Relaxed structures from a DFT study of SiH4 adsorbed on Co(0001)

They can include metastable forms and reference structures, such as a clean host or a free molecule. Learned potentials proposed many of the starting structures, and made any amorphous part.

A slab (Co64H4Si, net moment 102.2 μB), relaxed in rev-vdW-DF2 with the first 32 atoms held:
69
Lattice="9.913 0 0 -4.9565 8.5849 0 0 0 22.5" pbc="T T F"
Co 0 1.431 6
Co 2.478 1.431 6
Co 4.957 1.431 6
Co 7.435 1.431 6
Co -1.239 3.577 6
Co 1.239 3.577 6
Co 3.717 3.577 6
Co 6.196 3.577 6
Co -2.478 5.723 6
Co 0 5.723 6
Co 2.478 5.723 6
Co 4.957 5.723 6
Co -3.717 7.87 6
Co -1.239 7.87 6
Co 1.239 7.87 6
Co 3.717 7.87 6
Co 1.239 0.715 8.001
Co 3.717 0.715 8.001
Co 6.196 0.715 8.001
Co 8.674 0.715 8.001
Co 0 2.862 8.001
Co 2.478 2.862 8.001
Co 4.957 2.862 8.001
Co 7.435 2.862 8.001
Co -1.239 5.008 8.001
Co 1.239 5.008 8.001
Co 3.717 5.008 8.001
Co 6.196 5.008 8.001
Co -2.478 7.154 8.001
Co 0 7.154 8.001
Co 2.478 7.154 8.001
Co 4.957 7.154 8.001
Co 0.003 1.432 10.03
Co 2.482 1.43 10.031
Co 4.961 1.43 10.033
Co 7.44 1.434 10.032
Co 1.236 3.576 10.035
Co 3.721 3.573 10.04
Co 6.207 3.576 10.038
Co -2.479 5.718 10.031
Co 0.007 5.718 10.032
Co 2.481 5.719 10.037
Co 4.96 5.718 10.038
Co -3.712 7.869 10.042
Co -1.236 7.864 10.036
Co 1.239 7.869 10.04
Co 3.721 7.865 10.035
Co -1.236 3.576 10.059
Co 1.251 0.7 11.973
Co 3.72 0.718 11.965
Co 6.189 0.7 11.971
Co 8.676 0.684 11.961
Co 0.071 2.817 12.037
Co 7.367 2.816 12.044
Co 2.497 2.857 11.973
Co 4.942 2.858 11.973
Co 1.251 5.008 11.973
Co 3.719 5.005 11.976
Co 6.187 5.009 11.973
Co -1.238 5.064 12.034
Co 2.475 7.146 11.973
Co 4.962 7.146 11.975
Co -2.486 7.162 11.993
Co 0.012 7.162 11.993
H -1.235 6.412 13.001
H 0.175 2.497 13.582
H 7.271 2.501 13.589
Si -1.232 3.574 13.681
H -1.225 3.703 15.167

A slab (Co64H4Si, net moment 102.2 μB), relaxed in rev-vdW-DF2 with the first 32 atoms held:
69
Lattice="9.913 0 0 -4.9565 8.5849 0 0 0 22.5" pbc="T T F"
Co 0 1.431 6
Co 2.478 1.431 6
Co 4.957 1.431 6
Co 7.435 1.431 6
Co -1.239 3.577 6
Co 1.239 3.577 6
Co 3.717 3.577 6
Co 6.196 3.577 6
Co -2.478 5.723 6
Co 0 5.723 6
Co 2.478 5.723 6
Co 4.957 5.723 6
Co -3.717 7.87 6
Co -1.239 7.87 6
Co 1.239 7.87 6
Co 3.717 7.87 6
Co 1.239 0.715 8.001
Co 3.717 0.715 8.001
Co 6.196 0.715 8.001
Co 8.674 0.715 8.001
Co 0 2.862 8.001
Co 2.478 2.862 8.001
Co 4.957 2.862 8.001
Co 7.435 2.862 8.001
Co -1.239 5.008 8.001
Co 1.239 5.008 8.001
Co 3.717 5.008 8.001
Co 6.196 5.008 8.001
Co -2.478 7.154 8.001
Co 0 7.154 8.001
Co 2.478 7.154 8.001
Co 4.957 7.154 8.001
Co 0 1.428 10.031
Co 2.481 1.426 10.042
Co 4.961 1.434 10.031
Co -1.239 3.571 10.032
Co 1.245 3.576 10.035
Co 3.724 3.577 10.038
Co 6.203 3.567 10.038
Co -2.475 5.72 10.033
Co 0.001 5.723 10.04
Co 2.484 5.723 10.037
Co 4.962 5.722 10.04
Co -3.714 7.867 10.031
Co -1.233 7.869 10.036
Co 1.248 7.867 10.032
Co 3.717 7.873 10.035
Co 7.437 1.429 10.059
Co 1.259 0.713 11.973
Co 3.707 0.718 11.993
Co 6.147 0.687 12.034
Co 8.748 0.676 12.039
Co 0.028 2.875 11.961
Co 2.488 2.86 11.974
Co 4.951 2.869 11.973
Co 7.44 2.944 12.045
Co -1.229 5.021 11.971
Co 1.244 5.015 11.973
Co 3.721 5.008 11.976
Co 6.191 5.023 11.973
Co -0.001 7.14 11.993
Co 2.484 7.143 11.973
Co 4.97 7.14 11.973
Co -2.479 7.151 11.965
H 4.982 0.01 13.001
H 9.069 0.739 13.586
H 7.657 3.184 13.591
Si 7.439 1.427 13.682
H 7.324 1.355 15.167

A slab (Co64H4Si, net moment 102.3 μB), relaxed in rev-vdW-DF2 with the first 32 atoms held:
69
Lattice="9.913 0 0 -4.9565 8.5849 0 0 0 22.5" pbc="T T F"
Co 0 1.431 6
Co 2.478 1.431 6
Co 4.957 1.431 6
Co 7.435 1.431 6
Co -1.239 3.577 6
Co 1.239 3.577 6
Co 3.717 3.577 6
Co 6.196 3.577 6
Co -2.478 5.723 6
Co 0 5.723 6
Co 2.478 5.723 6
Co 4.957 5.723 6
Co -3.717 7.87 6
Co -1.239 7.87 6
Co 1.239 7.87 6
Co 3.717 7.87 6
Co 1.239 0.715 8.001
Co 3.717 0.715 8.001
Co 6.196 0.715 8.001
Co 8.674 0.715 8.001
Co 0 2.862 8.001
Co 2.478 2.862 8.001
Co 4.957 2.862 8.001
Co 7.435 2.862 8.001
Co -1.239 5.008 8.001
Co 1.239 5.008 8.001
Co 3.717 5.008 8.001
Co 6.196 5.008 8.001
Co -2.478 7.154 8.001
Co 0 7.154 8.001
Co 2.478 7.154 8.001
Co 4.957 7.154 8.001
Co 0.007 1.426 10.029
Co 4.961 1.431 10.02
Co 7.439 1.427 10.036
Co -1.233 3.573 10.036
Co 1.246 3.574 10.042
Co 3.72 3.572 10.037
Co 6.2 3.577 10.036
Co -2.472 5.722 10.022
Co 0.005 5.722 10.035
Co 2.483 5.721 10.032
Co 4.961 5.722 10.031
Co -3.704 7.871 10.048
Co 1.24 7.869 10.036
Co 3.722 7.868 10.037
Co 2.474 1.42 10.058
Co -1.244 7.871 10.052
Co 1.166 0.734 12.04
Co 3.756 0.734 12.038
Co 6.2 0.71 11.972
Co 8.654 0.716 11.973
Co 0.003 2.874 11.971
Co 2.483 2.886 12.001
Co 4.978 2.877 11.982
Co 7.438 2.856 11.972
Co -1.221 4.99 11.972
Co 1.243 5.011 11.974
Co 3.717 5.013 11.967
Co 6.192 4.992 11.966
Co -2.475 7.074 12.033
Co 4.93 7.138 11.964
Co 0.013 7.158 11.986
Co 2.471 7.151 11.971
H 3.807 2.103 12.984
H 0.943 0.68 13.633
H -2.729 6.807 13.582
Si -2.459 8.534 13.705
H 2.652 0.024 15.187

A slab (Co64H4Si, net moment 102.5 μB), relaxed in rev-vdW-DF2 with the first 32 atoms held:
69
Lattice="9.913 0 0 -4.9565 8.5849 0 0 0 22.5" pbc="T T F"
Co 0 1.431 6
Co 2.478 1.431 6
Co 4.957 1.431 6
Co 7.435 1.431 6
Co -1.239 3.577 6
Co 1.239 3.577 6
Co 3.717 3.577 6
Co 6.196 3.577 6
Co -2.478 5.723 6
Co 0 5.723 6
Co 2.478 5.723 6
Co 4.957 5.723 6
Co -3.717 7.87 6
Co -1.239 7.87 6
Co 1.239 7.87 6
Co 3.717 7.87 6
Co 1.239 0.715 8.001
Co 3.717 0.715 8.001
Co 6.196 0.715 8.001
Co 8.674 0.715 8.001
Co 0 2.862 8.001
Co 2.478 2.862 8.001
Co 4.957 2.862 8.001
Co 7.435 2.862 8.001
Co -1.239 5.008 8.001
Co 1.239 5.008 8.001
Co 3.717 5.008 8.001
Co 6.196 5.008 8.001
Co -2.478 7.154 8.001
Co 0 7.154 8.001
Co 2.478 7.154 8.001
Co 4.957 7.154 8.001
Co 0.005 1.428 10.034
Co 2.484 1.43 10.035
Co 4.962 1.431 10.024
Co 7.439 1.428 10.035
Co -1.235 3.575 10.035
Co 1.246 3.575 10.036
Co 3.731 3.58 10.049
Co 6.192 3.579 10.047
Co -2.476 5.718 10.024
Co 0.004 5.72 10.041
Co 2.486 5.718 10.028
Co 4.961 5.71 10.049
Co -3.714 7.864 10.035
Co -1.237 7.868 10.041
Co 1.244 7.867 10.04
Co 3.722 7.865 10.037
Co 1.241 0.714 11.971
Co 3.713 0.703 11.976
Co 6.207 0.702 11.977
Co 8.678 0.716 11.972
Co 2.458 2.849 11.971
Co 4.956 2.789 12.036
Co 7.456 2.849 11.971
Co 0.002 2.857 11.972
Co -1.222 5.004 11.977
Co 1.226 5.005 11.976
Co 3.659 5.041 12.036
Co 6.258 5.044 12.036
Co -2.47 7.164 11.976
Co 0.002 7.153 11.976
Co 2.474 7.166 11.976
Co 4.957 7.177 11.971
H 4.89 2.475 13.568
H 3.445 5.16 13.595
H 6.5 5.257 13.567
Si 4.977 4.281 13.692
H 5.002 4.267 15.181
